Relaxed point defects in NdGeSbO6 (P312)

Each is one defect in a periodic cell, named by the atoms that it adds and removes. Nearby atoms may have rearranged, and its site needn't be the most stable one. Unless it was free, the lattice is the bulk crystal's, which may come from another functional.

F in place of one O atom (FGe8Nd8O47Sb8, charge -1), loosely relaxed in r2SCAN:
72
Lattice="5.1129 8.8557 0 -5.1129 8.8557 0 0 0 10.2596" pbc="T T T"
Nd 0.016 0.028 0.007
Nd 0.023 9.121 0.015
Nd -2.4 13.117 0.033
F -1.186 3.811 1.406
O -1.116 10.793 1.387
O 1.468 11.395 1.397
O -0.339 13.317 1.376
O 2.067 5.925 1.459
O -3.24 6.172 1.545
O 1.928 8.642 1.483
O 1.363 2.882 1.564
O -0.915 7.783 1.603
O -3.299 8.938 1.587
O -0.771 16.15 1.573
O 4.195 10.27 1.68
Sb 0.024 5.945 2.242
Ge 2.704 7.243 2.555
Ge -2.445 7.572 2.625
Sb 2.453 10.168 2.611
Sb -2.63 10.477 2.628
Ge 0.002 11.827 2.576
Sb 0.206 14.782 2.606
Ge -0.158 2.812 2.713
O 1.156 6.951 3.613
O 0.727 10.375 3.58
O -1.62 11.905 3.582
O 0.87 13.18 3.589
O 0.306 4.301 3.688
O -1.491 6.413 3.74
O -4.004 7.267 3.723
O 3.128 8.699 3.741
O 3.363 11.522 3.726
O -1.429 14.901 3.704
O 0.881 1.692 3.791
O -1.933 9.045 3.761
Nd 2.288 4.601 5.041
Nd -0.004 8.523 5.041
Nd -2.303 4.61 5.059
Nd 5.077 8.803 5.138
O -0.874 10.408 6.518
O 1.614 11.765 6.516
O -0.791 13.236 6.507
O -0.843 1.686 6.623
O 1.609 2.836 6.621
O 4.035 7.272 6.614
O -3.285 8.753 6.642
O 1.859 8.866 6.614
O 1.583 14.924 6.609
O -0.581 4.403 6.682
O 1.54 6.207 6.658
O -1.071 7.152 6.686
Ge -0.016 11.796 7.491
Sb -2.53 10.282 7.623
Sb 2.579 10.411 7.624
Sb -0.114 14.747 7.619
Ge 0.06 2.97 7.747
Ge -2.631 7.326 7.755
Ge 2.489 7.452 7.753
Sb -0.032 5.916 7.853
O 0.952 10.646 8.694
O -1.505 11.57 8.687
O 0.51 13.224 8.676
O 0.969 1.683 8.791
O -1.553 2.853 8.777
O 3.379 6.09 8.76
O 0.916 7.337 8.847
O -1.929 8.77 8.787
O 3.196 8.878 8.773
O 0.904 16.021 8.796
O 0.728 4.398 8.862
O -1.733 6.019 8.857
Nd 2.212 13.231 10.216

F in place of one O atom (FGe8Nd8O47Sb8, atomic moments summing to 0.8 μB), loosely relaxed in r2SCAN:
72
Lattice="5.1129 8.8557 0 -5.1129 8.8557 0 0 0 10.2596" pbc="T T T"
Nd 0.003 0.013 0
Nd -2.449 13.192 0.006
F -0.919 4.039 1.316
O -0.498 13.274 1.441
O 1.467 2.833 1.523
O 1.857 6.031 1.457
O -3.355 6.12 1.514
O -0.968 7.503 1.498
O 1.907 8.734 1.498
O -3.262 8.877 1.535
O -0.993 10.645 1.453
O 1.53 11.544 1.467
O -0.873 16.118 1.527
O 4.198 10.39 1.588
Sb 0.036 5.973 2.444
Ge 2.65 7.327 2.562
Ge -2.511 7.473 2.579
Sb 2.501 10.256 2.606
Sb -2.576 10.396 2.602
Ge 0.002 11.818 2.601
Sb 0.102 14.767 2.595
Ge -0.058 2.829 2.654
O 0.5 4.321 3.607
O 0.821 10.445 3.641
O -1.603 11.792 3.626
O 0.766 13.212 3.638
O 0.909 1.658 3.734
O -1.585 6.246 3.681
O 1.095 7.127 3.655
O -4.062 7.252 3.685
O 3.198 8.769 3.699
O -1.894 8.913 3.691
O 3.461 11.634 3.661
O -1.545 14.922 3.675
Nd -2.442 4.545 5.123
Nd 2.401 4.516 5.109
Nd -0.004 8.69 5.129
Nd -0.011 17.672 5.155
O -0.877 1.68 6.621
O 1.593 2.808 6.619
O -0.598 4.385 6.641
O 1.575 6.173 6.64
O 4.048 7.266 6.618
O -3.248 8.766 6.635
O 1.866 8.862 6.626
O -0.889 10.45 6.573
O 1.584 11.74 6.571
O -0.76 13.236 6.555
O 1.579 14.937 6.615
O -1.057 7.168 6.653
Ge -0.026 11.805 7.58
Ge 0.037 2.96 7.727
Ge -2.609 7.334 7.741
Ge 2.494 7.435 7.736
Sb -2.55 10.292 7.667
Sb 2.568 10.392 7.664
Sb -0.095 14.762 7.652
Sb -0.026 5.903 7.79
O 0.937 10.624 8.748
O -1.542 11.598 8.736
O 0.521 13.24 8.729
O 0.931 1.666 8.786
O -1.558 2.848 8.78
O 0.709 4.389 8.823
O -1.714 6.024 8.819
O 3.393 6.107 8.774
O 0.922 7.303 8.815
O -1.922 8.771 8.79
O 3.184 8.857 8.786
O 0.927 16.045 8.792
Nd 2.282 13.231 10.198
Nd 0.018 9.018 10.253
